Relaxed surfaces of CsCO2 (Pbam)

Miller indices refer to the conventional cell with roughly a = 11.8 Å, b = 6.5 Å, c = 3.8 Å. A slab's termination, or an adsorbate's site, needn't be the most stable one. Unless it was free, the lattice is the bulk crystal's, which may come from another functional.

A (201) slab (16 C, 16 Cs and 32 O atoms), relaxed in r2SCAN+rVV10:
64
Lattice="6.4914 0 0 0 13.9803 0 0 0 27.8583" pbc="T T F"
Cs 2.965 2.511 8.519
Cs 0.281 9.501 8.519
O 3.241 5.558 8.623
O 0.005 12.548 8.623
O 6.409 1.976 8.904
O 3.328 8.966 8.904
C 2.719 6.636 8.985
C 0.526 13.627 8.985
O 1.484 6.865 9.106
O 1.762 13.855 9.106
C 6.079 0.842 9.342
C 3.658 7.832 9.342
Cs 5.903 4.8 9.7
Cs 3.834 11.79 9.7
O 5.067 0.604 10.055
O 4.67 7.594 10.055
O 3.412 3.466 11.374
O 6.325 10.456 11.374
Cs 2.682 0.51 11.915
Cs 0.563 7.5 11.915
C 2.791 4.38 11.976
C 0.455 11.37 11.976
O 1.543 4.487 12.073
O 1.703 11.477 12.073
O 4.907 5.326 12.728
C 3.662 5.489 12.694
O 4.83 12.316 12.728
C 6.075 12.479 12.694
Cs 5.866 2.432 12.8
Cs 3.871 9.422 12.8
O 3.033 6.456 13.196
O 0.213 13.446 13.196
O 3.459 1.318 14.662
O 6.278 8.308 14.662
O 1.585 2.448 15.131
Cs 0.626 5.342 15.059
O 1.661 9.438 15.131
Cs 2.62 12.332 15.059
C 2.829 2.285 15.164
C 0.417 9.276 15.164
O 4.949 3.287 15.786
O 4.788 10.277 15.786
Cs 5.928 0.274 15.944
C 3.701 3.394 15.882
Cs 3.809 7.264 15.944
C 6.036 10.384 15.882
O 3.08 4.308 16.484
O 0.166 11.298 16.484
O 1.822 0.18 17.803
O 1.424 7.17 17.803
Cs 0.588 2.974 18.159
Cs 2.657 9.964 18.159
C 0.412 6.932 18.517
C 2.834 13.922 18.517
O 5.007 0.909 18.752
O 4.73 7.899 18.752
C 3.772 1.138 18.873
C 5.965 8.128 18.873
O 0.082 5.798 18.954
O 3.164 12.788 18.954
O 3.251 2.216 19.236
O 6.486 9.206 19.236
Cs 3.527 5.263 19.339
Cs 6.21 12.254 19.339

A (111) slab (16 C, 16 Cs and 32 O atoms), relaxed in r2SCAN+rVV10:
64
Lattice="7.5232 0 0 1.9222 12.1808 0 0 0 27.7867" pbc="T T F"
Cs 2.52 5.193 8.291
O 5.302 6.381 8.623
O 7.16 5.153 8.851
C 6.514 6.235 8.902
O 3.752 11.294 8.874
O 8.507 7.612 8.979
Cs 8.264 10.974 9.038
O 0.416 1.429 9.156
C 2.439 0.107 9.323
C 1.647 1.475 9.36
Cs 5.347 2.693 9.35
C 7.322 7.486 9.394
O 2.315 2.519 9.618
O 3.622 0.125 9.766
Cs 3.747 8.554 9.964
O 6.747 8.27 10.191
O 3.265 5.732 11.39
Cs 8.053 4.297 11.587
O 6.05 0.648 11.693
O 1.79 10.455 11.792
O 4.957 4.343 11.874
C 4.371 5.456 11.922
Cs 6.216 10.361 12.215
C 7.157 0.642 12.279
C 2.338 11.447 12.336
Cs 3.327 1.793 12.481
C 5.099 6.604 12.737
O 7.705 1.628 12.84
O 4.5 7.704 12.839
O 3.444 11.443 12.931
Cs 1.448 7.716 13.02
O 6.221 6.325 13.23
O 1.302 4.972 14.557
Cs 6.075 3.581 14.766
O 3.024 3.593 14.947
O 7.342 9.669 14.947
O 6.001 12.035 14.856
C 2.424 4.693 15.049
Cs 4.196 9.504 15.305
C 7.889 10.655 15.508
C 7.108 12.031 15.45
Cs 1.307 0.936 15.571
C 3.152 5.841 15.865
O 2.566 6.954 15.913
O 5.733 0.842 15.995
O 8.996 10.649 16.094
Cs 6.993 7 16.2
O 4.258 5.565 16.396
O 0.776 3.027 17.595
Cs 3.777 2.743 17.823
O 3.901 11.172 18.021
O 5.208 8.777 18.169
C 7.724 3.811 18.393
Cs 2.177 8.604 18.436
C 5.876 9.822 18.426
C 5.084 11.19 18.464
O 7.107 9.867 18.631
Cs 6.783 0.323 18.749
O 6.54 3.685 18.807
O 3.772 0.003 18.913
C 1.009 5.062 18.884
O 7.886 6.144 18.936
O 2.222 4.916 19.164
Cs 5.003 6.104 19.496

A (011) slab (16 C, 16 Cs and 32 O atoms), relaxed in r2SCAN+rVV10:
64
Lattice="7.5232 0 0 0 11.7305 0 0 0 29.5633" pbc="T T F"
O 5.841 0.673 8.799
Cs 3.121 1.839 8.763
C 7.066 0.739 9.055
O 0.234 1.792 9.086
O 7.211 10.053 9.2
C 0.303 11.122 9.39
Cs 4.254 9.878 9.455
O 1.483 11.238 9.835
Cs 6.18 3.978 10.328
O 1.334 5.261 10.304
C 2.533 5.152 10.63
O 3.181 4.069 10.71
O 2.72 7.566 10.871
C 3.329 6.477 10.985
Cs 7.271 7.695 11.003
O 4.524 6.336 11.358
O 4.083 0.551 11.558
C 5.204 0.673 12.111
Cs 1.325 1.825 12.061
O 5.388 9.987 12.249
O 5.795 1.755 12.362
C 5.946 11.074 12.546
Cs 2.326 9.976 12.7
O 6.954 5.321 13.157
O 7.036 11.2 13.159
Cs 4.19 4.06 13.622
C 0.532 5.201 13.743
O 0.689 7.618 13.935
O 1.105 4.117 14.031
C 1.277 6.532 14.173
Cs 5.174 7.665 14.225
O 2.4 6.408 14.724
O 2.158 0.542 14.839
Cs 6.906 1.8 15.338
C 3.28 0.667 15.39
O 3.452 9.982 15.533
O 3.868 1.753 15.629
C 4.025 11.066 15.82
Cs 0.368 9.925 15.941
O 5.044 5.335 16.405
O 5.126 11.187 16.407
Cs 2.231 4.111 16.863
C 6.134 5.208 17.017
O 6.286 7.621 17.202
O 6.693 4.121 17.314
C 6.877 6.538 17.452
Cs 3.232 7.691 17.503
O 0.474 6.416 18.006
O 0.033 0.471 18.205
C 1.228 0.612 18.578
Cs 4.81 1.829 18.56
O 1.837 1.701 18.692
O 1.376 9.934 18.853
C 2.025 11.017 18.934
Cs 5.901 9.844 19.235
O 3.223 11.126 19.259
O 3.074 5.373 19.729
Cs 0.303 4.013 20.108
C 4.254 5.256 20.173
O 4.87 4.187 20.364
C 5.015 6.604 20.508
O 4.323 7.657 20.477
O 6.239 6.539 20.764
Cs 1.436 7.704 20.8

A (211) slab (16 C, 16 Cs and 32 O atoms), relaxed in r2SCAN+rVV10 with the first 24 atoms held:
64
Lattice="7.5232 0 0 -3.6789 13.4413 0 0 0 28.4948" pbc="T T F"
C 1.55 12.527 12.133
Cs 6.036 2.898 12.283
O 1.35 4.262 12.425
O 3.372 10.954 12.477
Cs 1.313 0.119 12.608
O 2.976 2.739 12.665
C 2.429 3.843 12.915
O 2.098 13.318 12.944
C 3.173 4.792 13.946
O -0.176 8.759 13.917
O 2.625 5.897 14.196
Cs 4.288 8.517 14.253
O 4.251 4.374 14.435
O -1.45 11.123 14.384
Cs -0.435 5.737 14.578
C 0.372 9.55 14.727
C -0.372 10.925 14.997
Cs 4.114 1.296 15.147
O -0.572 2.66 15.289
O 1.45 9.352 15.34
O 1.054 1.137 15.528
Cs 3.235 11.958 15.471
C 0.506 2.241 15.779
O 0.176 11.716 15.807
Cs 0.997 11.561 8.665
O 6.178 0.606 8.988
O 3.837 11.624 9.126
Cs 0.548 4.454 9.281
C -3.032 12.675 9.28
C 7.348 0.583 9.43
O -1.776 12.762 9.371
Cs 3.472 1.796 9.744
O 5.186 4.332 9.814
O 3.31 5.558 9.81
O 0.408 1.542 10.016
C 4.526 5.382 10.055
O -1.023 6.749 10.357
C 5.322 6.535 10.752
O 1.623 10.281 11.243
Cs -1.509 10.042 11.252
O 0.495 12.744 11.491
O 4.74 7.152 11.681
Cs 1.701 7.366 11.675
C 2.251 11.122 11.929
C 1.281 3.199 16.786
O 5.303 7.118 16.841
O 0.759 4.316 17.017
Cs 2.287 6.957 17.066
O 2.364 2.774 17.27
O 4.006 9.482 17.298
C -1.569 8.031 17.431
Cs 5.32 4.188 17.451
O -0.363 7.977 17.742
C -2.358 9.358 17.787
O 6.11 0.074 17.883
Cs -1.991 13.102 18.101
Cs 1.175 10.581 18.368
O -1.772 10.185 18.517
C 5.533 0.598 18.874
O 4.362 0.33 19.261
C 6.324 1.688 19.666
O 0.018 1.475 19.883
O 5.667 2.713 19.989
Cs 2.693 2.633 20.298
